Relaxed structures from a DFT study of the aqueous equilibrium [Ru(H2O)6]³⁺ + C2H3N4⁻ ⇌ [Ru(C2H4N4)(OH)(H2O)4]²⁺ + H2O; ligand, in any protonation state: 3-amino-1,2,4-triazole

They can include metastable forms and fragments. Learned potentials proposed many of the starting structures.

A dissolved species (2 C, 13 H, 4 N, 5 O and 1 Ru atoms, charge +2, doublet), relaxed in B3LYP-D4 in a continuum of water:
25
pbc="F F F"
Ru 0.851 -0.57 -0.127
C -1.324 2.848 -0.333
N -2.393 2.045 -0.037
C -1.912 0.778 0.085
N -2.64 -0.302 0.366
N -0.589 0.831 -0.133
N -0.235 2.143 -0.396
H -1.403 3.922 -0.488
H -2.176 -1.206 0.443
H -3.639 -0.222 0.527
O 0.651 -0.984 -1.991
O 1.079 -0.217 1.969
O 2.462 -1.942 0.056
O 2.159 1.022 -0.503
O -0.453 -2.2 0.275
H 2.225 -2.875 -0.086
H 0.971 -0.26 -2.555
H 2.658 0.933 -1.333
H -0.512 -2.819 -0.474
H 1.756 0.435 2.218
H -3.365 2.334 0.072
H 3.229 -1.769 -0.517
H 1.565 1.81 -0.609
H -0.196 -2.737 1.045
H 1.232 -0.998 2.527

A dissolved species (2 C, 13 H, 4 N, 5 O and 1 Ru atoms, charge +2, doublet), relaxed in B3LYP-D4 in a continuum of water:
25
pbc="F F F"
Ru 0.048 1.149 0.746
C 1.258 -1.487 -0.339
N 0.806 -2.615 -0.961
C -0.536 -2.492 -1.137
N -1.346 -3.373 -1.698
N -0.855 -1.298 -0.624
N 0.26 -0.674 -0.128
H 2.295 -1.302 -0.068
H -2.341 -3.176 -1.783
H -0.981 -4.25 -2.059
O -0.214 3.055 1.667
O -1.854 0.932 0.373
O -0.004 0.392 2.528
O 2.17 1.444 0.976
O 0.305 2.13 -1.157
H -0.07 3.025 -1.208
H 2.43 2.369 1.127
H -2.379 1.662 0.739
H 0.045 -0.578 2.511
H -0.968 3.561 1.318
H 1.374 -3.416 -1.244
H 2.735 1.123 0.253
H -1.759 -0.817 -0.526
H -0.375 2.982 2.624
H -0.044 1.654 -1.93

A dissolved species (2 C, 13 H, 4 N, 5 O and 1 Ru atoms, charge +2, doublet), relaxed in B3LYP-D4 in a continuum of water:
25
pbc="F F F"
Ru 0.332 -0.324 -0.99
C 0.038 2.325 2.062
N -0.998 1.539 2.49
C -1.121 0.524 1.591
N -2.028 -0.45 1.643
N -0.177 0.707 0.654
N 0.543 1.848 0.965
H 0.372 3.219 2.586
H -1.99 -1.195 0.948
H -2.656 -0.523 2.437
O 1.74 -1.436 0.17
O 1.8 1.15 -1.255
O -0.938 0.58 -2.112
O -1.13 -1.846 -0.733
O 1.037 -1.423 -2.669
H -1.572 1.681 3.32
H 2.338 -0.922 0.739
H 1.384 -2.152 0.723
H 1.648 1.784 -0.506
H 1.702 1.662 -2.077
H -0.662 1.493 -2.301
H -1.794 -1.839 -1.446
H -0.765 -2.748 -0.72
H 1.967 -1.268 -2.908
H 0.931 -2.388 -2.61

A dissolved species (2 C, 13 H, 4 N, 5 O and 1 Ru atoms, charge +2, doublet), relaxed in B3LYP-D4 in a continuum of water:
25
pbc="F F F"
Ru 0.002 0.59 -0.927
C -1.508 -2.232 1.558
N -0.852 -1.545 2.545
C -0.235 -0.49 1.949
N 0.502 0.429 2.57
N -0.517 -0.554 0.637
N -1.321 -1.657 0.409
H -2.097 -3.129 1.738
H 0.66 0.372 3.571
H 0.938 1.167 2.02
O -1.463 1.81 -0.693
O 1.695 -0.671 -1.253
O -1.219 -0.691 -2.055
O 0.62 1.651 -2.663
O 1.177 1.95 0.208
H -0.827 -1.777 3.538
H -2.292 1.422 -1.018
H 2.447 -0.555 -0.648
H 1.517 -1.627 -1.286
H -0.757 -1.151 -2.777
H -1.504 -1.387 -1.409
H 1.502 2.06 -2.611
H 0.603 1.147 -3.494
H 0.825 2.857 0.175
H 2.103 2.013 -0.084

A dissolved species (2 C, 13 H, 4 N, 5 O and 1 Ru atoms, charge +2, doublet), relaxed in B3LYP-D4 in a continuum of water:
25
pbc="F F F"
Ru 0.743 -0.717 0.026
C -2.922 0.782 0.911
N -2.617 1.749 -0.01
C -1.375 1.462 -0.487
N -0.715 2.167 -1.404
N -0.956 0.35 0.138
N -1.943 -0.065 1.015
H -3.859 0.752 1.463
H 0.215 1.864 -1.687
H -1.131 2.998 -1.813
O 2.577 -1.784 0.121
O 1.635 0.48 -1.486
O 0.098 -1.862 -1.373
O -0.107 -1.896 1.535
O 1.562 0.565 1.527
H -3.203 2.536 -0.288
H 2.501 -2.735 0.31
H 3.134 -1.711 -0.673
H 1.727 0.003 -2.33
H 2.525 0.802 -1.264
H -0.598 -2.461 -1.053
H -0.22 -2.831 1.289
H -1.018 -1.521 1.658
H 1.447 0.273 2.447
H 2.5 0.799 1.429

A dissolved species (2 C, 13 H, 4 N, 5 O and 1 Ru atoms, charge +2, doublet), relaxed in B3LYP-D4 in a continuum of water:
25
pbc="F F F"
Ru 0.562 0.883 -0.507
C -1.73 -2.527 -0.919
N -1.898 -2.422 0.412
C -1.199 -1.32 0.848
N -1.13 -0.899 2.105
N -0.608 -0.762 -0.211
N -0.96 -1.533 -1.282
H -2.153 -3.292 -1.567
H -0.581 -0.064 2.313
H -1.624 -1.392 2.842
O -0.973 2.049 -0.676
O 0.609 0.286 -2.359
O 2.33 -0.265 -0.085
O 0.604 1.408 1.63
O 1.775 2.583 -0.962
H -2.451 -3.055 0.994
H -0.588 -1.252 -2.203
H -1.806 1.555 -0.614
H 1.069 0.922 -2.929
H 3.1 0.227 0.246
H 2.23 -1.038 0.495
H 0.258 2.304 1.788
H 1.501 1.404 2.007
H 2.419 2.813 -0.27
H 1.246 3.388 -1.098

A dissolved species (2 C, 13 H, 4 N, 5 O and 1 Ru atoms, charge +2, doublet), relaxed in B3LYP-D4 in a continuum of water:
25
pbc="F F F"
Ru -0.097 -1.09 -0.129
C -1.094 2.743 -0.988
N -0.587 3.029 0.251
C -0.164 1.851 0.786
N 0.397 1.702 1.984
N -0.417 0.891 -0.118
N -1.003 1.47 -1.23
H -1.51 3.495 -1.656
H 0.522 2.502 2.597
H 0.669 0.77 2.291
O -0.997 -1.055 -2.025
O 0.74 -1.161 1.824
O -1.788 -1.505 0.685
O 0.343 -3.164 -0.292
O 1.83 -0.746 -0.981
H 1.127 -3.463 0.2
H 1.867 -0.133 -1.734
H 1.63 -1.553 1.86
H -2.514 -1.416 0.045
H -1.167 -0.093 -2.196
H -0.531 3.946 0.693
H 2.529 -0.465 -0.366
H 0.195 -1.681 2.442
H -0.424 -1.37 -2.746
H 0.446 -3.504 -1.198

A dissolved species (2 C, 13 H, 4 N, 5 O and 1 Ru atoms, charge +2, doublet), relaxed in B3LYP-D4 in a continuum of water:
25
pbc="F F F"
Ru 0.063 -0.231 -1.017
C -1.397 0.372 2.751
N -0.088 0.583 3.088
C 0.641 0.43 1.947
N 1.975 0.511 1.845
N -0.216 0.14 0.965
N -1.497 0.104 1.481
H -2.219 0.429 3.461
H 2.505 0.93 2.603
H 2.358 0.523 0.895
O -0.492 1.705 -1.482
O 0.345 -0.649 -3.106
O 1.927 0.258 -0.933
O 0.472 -2.206 -0.588
O -1.986 -0.78 -1.005
H 2.33 0.253 -1.817
H -2.559 -0.414 -1.699
H -0.241 -1.342 -3.457
H 0.765 -2.393 0.322
H -0.822 1.852 -2.387
H 0.278 0.811 4.012
H 0.214 0.118 -3.69
H -2.34 -0.493 -0.128
H -1.124 2.135 -0.879
H 1.108 -2.645 -1.18

A dissolved species with 12 outer waters (2 C, 37 H, 4 N, 17 O and 1 Ru atoms, charge +2, doublet), relaxed in B3LYP-D4 in a continuum of water:
61
pbc="F F F"
Ru -1.072 0.124 -0.518
C -1.926 -2.593 2.408
N -1.505 -1.612 3.258
C -1.103 -0.576 2.475
N -0.664 0.608 2.919
N -1.274 -0.935 1.194
N -1.802 -2.215 1.166
H -2.3 -3.559 2.742
H -0.431 0.711 3.902
H -0.232 1.228 2.231
O -2.549 1.313 -0.042
O 0.559 -1.067 -1.089
O -2.475 -1.208 -1.365
O -0.839 1.096 -2.36
O 0.259 1.487 0.393
H -1.491 -1.642 4.302
H -3.403 0.863 -0.139
H 1.417 -0.761 -0.693
H 0.45 -2.047 -0.961
H -2.116 -1.774 -2.103
H -2.693 -1.851 -0.66
H -0.064 1.711 -2.45
H -0.792 0.472 -3.14
H 0.222 2.433 0.069
H 1.199 1.168 0.297
O -2.566 3.882 -0.706
H -2.873 3.952 -1.622
H -2.607 2.906 -0.487
O 1.228 2.832 -2.609
H 1.17 3.365 -3.417
H 0.905 3.416 -1.873
O 1.336 -5.673 0.151
H 2.289 -5.498 0.096
H 1.211 -6.494 -0.352
O -0.187 -3.604 -0.789
H -0.83 -3.37 -0.086
H 0.362 -4.352 -0.449
O -0.707 -0.577 -4.426
H 0.191 -0.596 -4.792
H -0.846 -1.47 -4.034
O 4.237 -0.451 2.049
H 4.002 -1.321 2.409
H 4.166 0.152 2.806
O 0.117 3.986 -0.478
H -0.866 4.086 -0.582
H 0.43 4.701 0.127
O 3.695 1.772 -1.999
H 2.842 2.18 -2.285
H 3.998 1.257 -2.762
O -1.353 -2.902 -3.121
H -1.929 -3.573 -3.519
H -0.879 -3.342 -2.372
O 2.587 0.275 -0.025
H 3.111 0.764 -0.709
H 3.194 0.026 0.712
O 1.007 5.979 1.199
H 1.947 6.184 1.074
H 0.935 5.735 2.136
O -1.424 -1.614 6.03
H -0.972 -2.383 6.413
H -2.296 -1.606 6.456
